Relaxed structures from a DFT study of gaseous SnH2Et2; name: diethyldihydridotin

They can include metastable forms and fragments. An ion may have rearranged or come apart. Learned potentials proposed many of the starting structures.

The neutral form of SnH2Et2 (4 C, 12 H and 1 Sn atoms, singlet), relaxed in ωB97X-D3(BJ):
17
pbc="F F F"
Sn -1.255 0.739 0.243
H -2.606 0.782 -0.808
H -1.598 1.695 1.623
C 0.456 -1.36 1.664
C -0.839 -1.268 0.851
H 0.678 -2.396 1.971
H 1.323 -0.998 1.087
H 0.401 -0.752 2.582
H -1.695 -1.648 1.43
H -0.776 -1.892 -0.056
C 0.895 0.565 -1.925
C 0.469 1.486 -0.779
H 0.096 0.459 -2.678
H 1.133 -0.449 -1.562
H 1.789 0.943 -2.449
H 1.281 1.595 -0.042
H 0.249 2.5 -1.15

The cation of SnH2Et2 (4 C, 12 H and 1 Sn atoms, charge +1, doublet), relaxed in ωB97X-D3(BJ):
17
pbc="F F F"
Sn -1.305 0.978 0.197
H -2.661 0.597 -0.741
H -1.632 1.555 1.753
C 0.47 -1.292 1.646
C -0.769 -1.332 0.836
H 0.667 -2.334 1.982
H 1.354 -0.98 1.07
H 0.369 -0.693 2.564
H -1.735 -1.471 1.344
H -0.722 -1.703 -0.199
C 0.871 0.493 -1.908
C 0.511 1.45 -0.771
H 0.072 0.427 -2.663
H 1.08 -0.525 -1.542
H 1.779 0.842 -2.422
H 1.295 1.509 -0.001
H 0.357 2.478 -1.145

The anion of SnH2Et2 (4 C, 12 H and 1 Sn atoms, charge -1, doublet), relaxed in ωB97X-D3(BJ):
17
pbc="F F F"
Sn -1.479 0.876 -0.121
H -1.871 0.317 -1.897
H -1.396 1.62 1.628
C -0.014 -1.25 1.675
C -1.106 -1.169 0.608
H 0.154 -2.278 2.057
H 0.954 -0.888 1.285
H -0.26 -0.609 2.539
H -2.055 -1.574 1.004
H -0.844 -1.789 -0.268
C 1.283 0.501 -1.58
C 0.575 1.479 -0.641
H 0.714 0.372 -2.516
H 1.364 -0.502 -1.125
H 2.311 0.819 -1.852
H 1.134 1.589 0.304
H 0.536 2.485 -1.099
